Relaxed point defects in CaO2Li2 (P-3m1)

Each is one defect in a periodic cell, named by the atoms that it adds and removes. Nearby atoms may have rearranged, and its site needn't be the most stable one. Unless it was free, the lattice is the bulk crystal's, which may come from another functional.

F in place of one O atom (Ca18FLi36O35, charge +1), relaxed in r2SCAN:
90
Lattice="9.9878 0 0 4.9939 8.6497 0 0 0 10.8528" pbc="T T T"
Ca 4.998 2.882 0.004
Ca 6.663 5.771 0.004
Ca 13.318 5.771 0.005
O 3.309 1.922 1.39
O 6.684 1.922 1.39
F 9.993 1.921 1.419
O 4.997 4.807 1.39
O 8.339 4.79 1.39
O 11.641 4.79 1.39
O 6.652 7.711 1.39
O 9.99 7.691 1.386
O 13.329 7.711 1.391
Li 1.82 0.874 2.123
Li 8.171 0.873 2.124
Li 4.997 0.953 2.082
Li 3.335 3.848 2.085
Li 6.659 3.848 2.085
Li 9.99 4.034 2.125
Li 4.997 6.728 2.085
Li 8.337 6.736 2.082
Li 11.644 6.735 2.082
Li 9.989 7.692 3.343
Li 9.991 1.926 3.395
Li 3.356 1.958 3.359
Li 6.635 1.959 3.36
Li 4.996 4.807 3.351
Li 8.281 4.811 3.361
Li 11.699 4.812 3.36
Li 13.336 7.649 3.361
Li 6.644 7.651 3.36
O 1.656 0.971 4.007
O 4.997 0.971 4.02
O 8.339 0.972 4.007
O 3.336 3.849 4.032
O 6.657 3.849 4.032
O 9.991 3.834 4.009
O 4.997 6.725 4.032
O 8.319 6.725 4.02
O 11.66 6.726 4.021
Ca 0.002 0 5.435
Ca 3.33 0.003 5.416
Ca 6.665 0.004 5.416
Ca 1.669 2.886 5.436
Ca 4.996 2.887 5.439
Ca 8.324 2.885 5.436
Ca 3.333 5.769 5.439
Ca 6.658 5.768 5.44
Ca 9.991 5.768 5.416
O 3.328 1.921 6.822
O 6.665 1.922 6.822
O 9.99 1.925 6.821
O 4.997 4.807 6.832
O 8.331 4.806 6.821
O 11.649 4.806 6.822
O 6.663 7.696 6.822
O 9.991 7.69 6.806
O 13.318 7.697 6.823
Li 1.665 0.965 7.513
Li 4.998 0.953 7.488
Li 8.329 0.965 7.513
Li 3.332 3.847 7.51
Li 6.662 3.846 7.511
Li 9.991 3.845 7.512
Li 4.997 6.732 7.51
Li 8.337 6.735 7.488
Li 11.645 6.736 7.489
Li 9.991 7.691 8.748
Li 3.353 1.916 8.75
Li 6.64 1.917 8.75
Li 9.99 1.924 8.76
Li 4.997 4.807 8.766
Li 8.32 4.829 8.75
Li 11.66 4.83 8.75
Li 6.678 7.675 8.751
Li 13.302 7.676 8.751
O 4.997 0.965 9.446
O 8.324 6.729 9.446
O 11.658 6.728 9.447
O 1.653 0.971 9.483
O 8.34 0.973 9.483
O 3.335 3.848 9.463
O 6.66 3.848 9.464
O 9.99 3.83 9.483
O 4.996 6.725 9.463
Ca 1.718 2.915 10.795
Ca 8.276 2.915 10.798
Ca 9.991 5.784 10.827
Ca 4.996 8.593 10.796
Ca 8.337 8.646 10.828
Ca 11.644 8.645 10.827

F in place of one O atom (Ca18FLi36O35, charge -1, atomic moments summing to 0.9 μB), loosely relaxed in r2SCAN:
90
Lattice="9.9878 0 0 4.9939 8.6497 0 0 0 10.8528" pbc="T T T"
Ca 8.363 2.875 0.005
O 3.314 1.904 1.402
O 6.67 1.903 1.41
O 4.992 4.789 1.387
O 8.29 4.873 1.416
O 11.683 4.888 1.415
O 6.704 7.646 1.387
O 13.263 7.641 1.391
O 9.984 7.693 1.396
F 9.959 1.127 1.823
Li 4.993 6.745 2.045
Li 1.764 0.834 2.148
Li 4.991 0.955 2.069
Li 3.309 3.844 2.06
Li 6.672 3.847 2.061
Li 9.997 4.149 2.139
Li 8.328 6.731 2.06
Li 11.646 6.733 2.06
Li 8.194 0.811 2.161
Li 3.333 1.945 3.345
Li 4.991 4.805 3.324
Li 6.654 7.63 3.348
Li 9.986 7.689 3.332
Li 6.644 1.947 3.351
Li 9.987 1.973 3.387
Li 8.267 4.818 3.355
Li 11.712 4.82 3.355
Li 13.321 7.619 3.352
O 4.992 0.966 4.027
O 3.345 3.853 4.033
O 6.645 3.852 4.032
O 4.994 6.723 4.021
O 8.319 6.728 4.034
O 11.657 6.727 4.038
O 1.697 0.956 4.081
O 8.283 0.958 4.087
O 9.983 3.878 4.069
Ca 6.653 0 5.432
Ca 9.985 0.007 5.418
Ca 1.671 2.884 5.429
Ca 4.995 2.88 5.43
Ca 8.315 2.883 5.436
Ca 3.336 5.768 5.44
Ca 6.655 5.767 5.437
Ca 9.986 5.779 5.418
Ca 8.329 8.648 5.43
O 3.336 1.93 6.812
O 6.652 1.929 6.818
O 9.989 1.923 6.815
O 4.996 4.805 6.814
O 8.312 4.811 6.803
O 11.666 4.811 6.798
O 6.655 7.679 6.806
O 9.986 7.688 6.823
O 13.321 7.678 6.808
Li 1.662 0.96 7.509
Li 4.995 0.965 7.514
Li 8.333 0.959 7.514
Li 3.336 3.842 7.51
Li 6.659 3.843 7.514
Li 9.993 3.853 7.488
Li 4.998 6.734 7.505
Li 8.332 6.72 7.502
Li 11.644 6.723 7.5
Li 3.326 1.914 8.769
Li 6.666 1.911 8.773
Li 9.996 1.947 8.828
Li 4.996 4.804 8.77
Li 8.339 4.803 8.757
Li 11.649 4.807 8.751
Li 6.688 7.68 8.752
Li 9.987 7.683 8.762
Li 13.291 7.673 8.751
O 1.736 0.916 9.409
O 8.264 0.912 9.42
O 4.998 0.962 9.444
O 3.342 3.843 9.426
O 6.666 3.839 9.432
O 10 3.924 9.37
O 4.999 6.714 9.413
O 8.328 6.72 9.436
O 11.653 6.722 9.431
Ca 4.997 2.876 10.842
Ca 11.622 2.884 10.847
Ca 9.992 5.75 10.824
Ca 3.325 5.757 10.844
Ca 6.668 5.758 10.839
Ca 4.992 8.628 10.784
Ca 8.326 8.644 10.833
Ca 11.646 8.641 10.834

F in place of one O atom (Ca18FLi36O35, atomic moments summing to 0.5 μB), relaxed in r2SCAN:
90
Lattice="9.9878 0 0 4.9939 8.6497 0 0 0 10.8528" pbc="T T T"
Ca 4.996 2.868 0.002
Ca 8.347 2.911 0.018
Ca 11.636 2.913 0.011
Ca 3.322 5.747 0
Ca 6.668 5.746 0.001
O 3.3 1.911 1.405
O 6.685 1.91 1.408
O 4.994 4.787 1.394
O 8.253 4.881 1.436
O 11.723 4.894 1.433
O 6.664 7.673 1.386
O 9.986 7.691 1.398
O 13.311 7.67 1.388
F 9.967 1.457 1.509
Li 1.753 0.841 2.115
Li 8.224 0.831 2.119
Li 4.994 0.949 2.086
Li 3.337 3.851 2.084
Li 6.649 3.851 2.086
Li 9.995 4.201 2.134
Li 4.994 6.711 2.074
Li 8.313 6.738 2.076
Li 11.664 6.741 2.075
Li 3.329 1.938 3.349
Li 4.993 4.797 3.35
Li 9.987 7.683 3.341
Li 6.653 1.938 3.352
Li 9.985 1.963 3.355
Li 8.25 4.82 3.368
Li 11.729 4.824 3.366
Li 6.646 7.635 3.357
Li 13.33 7.631 3.359
O 1.664 0.955 4.028
O 4.993 0.962 4.031
O 8.322 0.957 4.03
O 3.344 3.842 4.044
O 6.644 3.84 4.043
O 9.985 3.857 4.031
O 4.995 6.713 4.031
O 8.313 6.728 4.038
O 11.664 6.728 4.04
Ca -0.001 -0.001 5.419
Ca 1.67 2.878 5.423
Ca 4.993 2.871 5.44
Ca 8.317 2.877 5.428
Ca 3.334 5.762 5.447
Ca 6.655 5.761 5.446
Ca 9.988 5.772 5.411
Ca 8.327 8.648 5.427
Ca 11.65 8.647 5.426
O 3.322 1.917 6.831
O 6.665 1.917 6.832
O 9.988 1.913 6.803
O 4.995 4.796 6.828
O 8.32 4.802 6.804
O 11.656 4.801 6.802
O 6.658 7.684 6.818
O 9.987 7.684 6.821
O 13.318 7.684 6.818
Li 1.658 0.954 7.514
Li 4.996 0.957 7.519
Li 8.332 0.953 7.513
Li 3.328 3.834 7.515
Li 6.662 3.835 7.516
Li 9.99 3.841 7.475
Li 4.996 6.723 7.506
Li 8.341 6.716 7.497
Li 11.637 6.718 7.496
Li 8.331 4.795 8.748
Li 11.647 4.798 8.746
Li 6.686 7.656 8.745
Li 13.29 7.656 8.745
Li 3.318 1.922 8.783
Li 6.674 1.922 8.784
Li 9.986 1.933 8.756
Li 4.993 4.798 8.769
Li 9.988 7.675 8.769
O 9.991 3.837 9.375
O 4.995 6.691 9.429
O 8.325 6.716 9.442
O 11.653 6.717 9.439
O 1.642 0.951 9.471
O 4.996 0.955 9.457
O 8.349 0.951 9.471
O 3.324 3.839 9.46
O 6.671 3.837 9.462
Ca 9.992 5.72 10.837
Ca 4.995 8.533 10.762
Ca 8.331 8.638 10.84
Ca 11.646 8.637 10.839
